Relaxed structures from a DFT study of Re on Co's site in Co (P63/mmc)

They can include metastable forms and reference structures, such as a clean host or a free molecule. Learned potentials proposed many of the starting structures, and made any amorphous part.

A periodic cell (Co95Re, net moment 157.2 μB), relaxed in RPBE:
96
Lattice="10.0649 0 0 -5.0325 8.7165 0 0 0 12.2159" pbc="T T T"
Re 0.004 1.454 1.013
Co 2.548 1.453 1.013
Co 5.036 1.452 1.013
Co 7.525 1.453 1.013
Co 3.78 3.634 1.013
Co 6.292 3.634 1.013
Co -1.268 3.658 1.013
Co 1.275 3.658 1.013
Co -2.511 5.813 1.013
Co 0.003 5.817 1.013
Co 2.518 5.813 1.013
Co 5.036 5.81 1.013
Co -3.756 7.968 1.013
Co -1.25 7.989 1.013
Co 1.258 7.989 1.013
Co 3.763 7.968 1.013
Co 2.518 2.905 3.043
Co 5.036 2.906 3.049
Co 7.554 2.906 3.044
Co 3.777 5.087 3.049
Co 6.295 5.087 3.049
Co 5.036 7.268 3.044
Co 1.278 0.718 3.065
Co 3.782 0.727 3.051
Co 6.29 0.727 3.051
Co 8.794 0.719 3.065
Co 0.004 2.925 3.066
Co -1.256 5.09 3.051
Co 1.263 5.09 3.051
Co -2.51 7.262 3.051
Co 0.004 7.265 3.052
Co 2.517 7.262 3.05
Co 0.004 1.454 5.076
Co 2.522 1.457 5.092
Co 5.036 1.454 5.087
Co 7.55 1.457 5.091
Co -1.258 3.634 5.091
Co 1.266 3.634 5.091
Co 3.779 3.634 5.082
Co 6.293 3.634 5.081
Co -2.512 5.812 5.086
Co 0.004 5.811 5.085
Co 2.52 5.812 5.086
Co 5.036 5.811 5.081
Co -3.772 7.988 5.091
Co -1.256 7.992 5.085
Co 1.263 7.992 5.085
Co 3.779 7.988 5.091
Co 1.262 0.727 7.12
Co 3.777 0.726 7.12
Co 6.295 0.726 7.12
Co 8.81 0.727 7.121
Co 0.004 2.907 7.121
Co 2.522 2.908 7.12
Co 5.036 2.907 7.12
Co 7.551 2.908 7.121
Co -1.253 5.086 7.121
Co 1.26 5.086 7.121
Co 3.779 5.085 7.12
Co 6.294 5.085 7.121
Co -2.511 7.266 7.121
Co 0.004 7.265 7.12
Co 2.519 7.266 7.121
Co 5.036 7.263 7.121
Co -1.258 3.634 9.15
Co 0.004 1.454 9.165
Co 2.522 1.457 9.15
Co 5.036 1.454 9.155
Co 7.55 1.457 9.15
Co 1.266 3.634 9.15
Co 3.779 3.634 9.161
Co 6.293 3.634 9.16
Co -2.512 5.812 9.155
Co 0.004 5.811 9.156
Co 2.52 5.812 9.155
Co 5.036 5.811 9.161
Co -3.772 7.988 9.15
Co -1.256 7.992 9.156
Co 1.263 7.992 9.156
Co 3.78 7.988 9.15
Co 1.278 0.719 11.176
Co 3.782 0.727 11.19
Co 6.29 0.727 11.19
Co 8.795 0.718 11.177
Co 0.003 2.925 11.176
Co 2.518 2.905 11.198
Co 5.036 2.906 11.192
Co 7.554 2.906 11.198
Co -1.256 5.09 11.19
Co 1.263 5.09 11.19
Co 3.777 5.086 11.192
Co 6.295 5.086 11.193
Co -2.51 7.262 11.191
Co 0.004 7.265 11.189
Co 2.517 7.262 11.191
Co 5.036 7.268 11.198

A periodic cell (Co95Re, net moment 145.1 μB), relaxed in PBEsol:
96
Lattice="9.825 0 0 -4.9125 8.5087 0 0 0 11.9028" pbc="T T T"
Re 0 1.418 0.992
Co 2.487 1.419 0.992
Co 4.912 1.416 0.992
Co 7.338 1.419 0.992
Co 3.687 3.547 0.992
Co 6.138 3.547 0.992
Co -1.244 3.571 0.992
Co 1.244 3.571 0.992
Co -2.454 5.674 0.992
Co 0 5.676 0.992
Co 2.454 5.674 0.992
Co 4.912 5.67 0.992
Co -3.67 7.773 0.992
Co -1.225 7.798 0.992
Co 1.225 7.798 0.992
Co 3.67 7.773 0.992
Co 1.248 0.698 2.993
Co 3.689 0.709 2.978
Co 6.136 0.709 2.978
Co 8.577 0.698 2.993
Co 2.454 2.835 2.972
Co 4.912 2.835 2.976
Co 7.371 2.835 2.972
Co 0 2.859 2.993
Co -1.23 4.967 2.978
Co 1.23 4.967 2.978
Co 3.683 4.964 2.976
Co 6.141 4.964 2.976
Co -2.454 7.087 2.978
Co 0 7.091 2.978
Co 2.454 7.087 2.978
Co 4.912 7.094 2.972
Co 0 1.418 4.954
Co 2.459 1.421 4.965
Co 4.912 1.419 4.961
Co 7.366 1.421 4.965
Co -1.232 3.546 4.965
Co 1.232 3.546 4.965
Co 3.685 3.546 4.956
Co 6.14 3.546 4.956
Co -2.457 5.672 4.961
Co 0 5.672 4.961
Co 2.457 5.672 4.961
Co 4.912 5.671 4.956
Co -3.685 7.796 4.965
Co -1.229 7.8 4.961
Co 1.229 7.8 4.961
Co 3.685 7.796 4.965
Co 1.228 0.709 6.943
Co 3.685 0.708 6.943
Co 6.14 0.708 6.943
Co 8.597 0.709 6.943
Co 0 2.836 6.943
Co 2.457 2.837 6.943
Co 4.912 2.837 6.943
Co 7.368 2.837 6.943
Co -1.227 4.964 6.943
Co 1.227 4.964 6.943
Co 3.685 4.963 6.943
Co 6.14 4.963 6.943
Co -2.455 7.091 6.943
Co 0 7.091 6.943
Co 2.455 7.091 6.943
Co 4.912 7.089 6.943
Co 0 1.418 8.933
Co 2.459 1.421 8.922
Co 4.912 1.419 8.925
Co 7.366 1.421 8.922
Co -1.232 3.546 8.922
Co 1.232 3.546 8.922
Co 3.685 3.546 8.93
Co 6.14 3.546 8.93
Co -2.457 5.672 8.925
Co 0 5.672 8.926
Co 2.457 5.672 8.925
Co 4.912 5.671 8.93
Co -3.685 7.796 8.922
Co -1.229 7.8 8.926
Co 1.229 7.8 8.926
Co 3.685 7.796 8.922
Co 1.248 0.698 10.894
Co 3.689 0.709 10.908
Co 6.136 0.709 10.908
Co 8.577 0.698 10.894
Co 2.454 2.835 10.914
Co 4.912 2.835 10.911
Co 7.371 2.835 10.914
Co 0 2.859 10.894
Co -1.23 4.967 10.908
Co 1.23 4.967 10.908
Co 3.683 4.964 10.911
Co 6.141 4.964 10.911
Co -2.454 7.087 10.908
Co 0 7.091 10.908
Co 2.454 7.087 10.908
Co 4.912 7.094 10.914

A periodic cell (Co95Re, net moment 153.3 μB), relaxed in RPBE:
96
Lattice="10.0649 0 0 -5.0325 8.7165 0 0 0 12.2159" pbc="T T T"
Re 0 1.453 1.018
Co 2.545 1.452 1.018
Co 5.032 1.451 1.018
Co 7.52 1.452 1.018
Co 3.776 3.633 1.018
Co 6.288 3.633 1.018
Co -1.272 3.657 1.018
Co 1.272 3.657 1.018
Co -2.514 5.812 1.018
Co 0 5.815 1.018
Co 2.514 5.812 1.018
Co 5.032 5.809 1.018
Co -3.759 7.965 1.018
Co -1.255 7.988 1.018
Co 1.254 7.988 1.018
Co 3.759 7.965 1.018
Co 2.514 2.904 3.049
Co 7.551 2.904 3.049
Co 5.032 7.266 3.049
Co 1.275 0.717 3.071
Co 3.778 0.726 3.056
Co 6.287 0.726 3.056
Co 8.79 0.717 3.071
Co 0 2.925 3.071
Co 5.032 2.904 3.055
Co -1.26 5.088 3.056
Co 1.26 5.088 3.056
Co 3.773 5.085 3.055
Co 6.292 5.085 3.055
Co -2.514 7.26 3.056
Co 0 7.264 3.057
Co 2.514 7.26 3.056
Co 0 1.453 5.081
Co 2.519 1.456 5.097
Co 5.032 1.453 5.092
Co 7.546 1.456 5.097
Co -1.262 3.633 5.097
Co 1.262 3.633 5.097
Co 3.776 3.633 5.087
Co 6.289 3.633 5.087
Co -2.516 5.811 5.092
Co 0 5.81 5.091
Co 2.516 5.811 5.092
Co 5.032 5.809 5.087
Co -3.776 7.986 5.097
Co -1.259 7.991 5.091
Co 1.259 7.991 5.091
Co 3.776 7.986 5.097
Co 1.258 0.726 7.126
Co 3.774 0.725 7.126
Co 6.291 0.725 7.126
Co 8.807 0.726 7.126
Co 0 2.906 7.126
Co 2.518 2.906 7.126
Co 5.032 2.906 7.126
Co 7.547 2.906 7.126
Co -1.256 5.085 7.126
Co 1.256 5.085 7.126
Co 3.775 5.084 7.126
Co 6.29 5.084 7.126
Co -2.515 7.265 7.126
Co 0 7.264 7.126
Co 2.515 7.265 7.126
Co 5.032 7.262 7.126
Co 0 1.453 9.171
Co 2.519 1.456 9.155
Co 5.032 1.453 9.16
Co 7.546 1.456 9.155
Co -1.262 3.633 9.155
Co 1.262 3.633 9.155
Co 3.776 3.633 9.165
Co 6.289 3.633 9.165
Co -2.516 5.811 9.16
Co 0 5.81 9.161
Co 2.516 5.811 9.16
Co 5.032 5.809 9.165
Co -3.776 7.986 9.155
Co -1.259 7.991 9.161
Co 1.259 7.991 9.161
Co 3.776 7.986 9.155
Co 1.275 0.717 11.181
Co 3.778 0.726 11.196
Co 6.287 0.726 11.196
Co 8.79 0.717 11.181
Co 0 2.925 11.181
Co 2.514 2.904 11.203
Co 5.032 2.904 11.197
Co 7.551 2.904 11.203
Co -1.26 5.088 11.196
Co 1.26 5.088 11.196
Co 3.773 5.085 11.197
Co 6.292 5.085 11.197
Co -2.514 7.26 11.196
Co 0 7.264 11.195
Co 2.514 7.26 11.196
Co 5.032 7.266 11.203
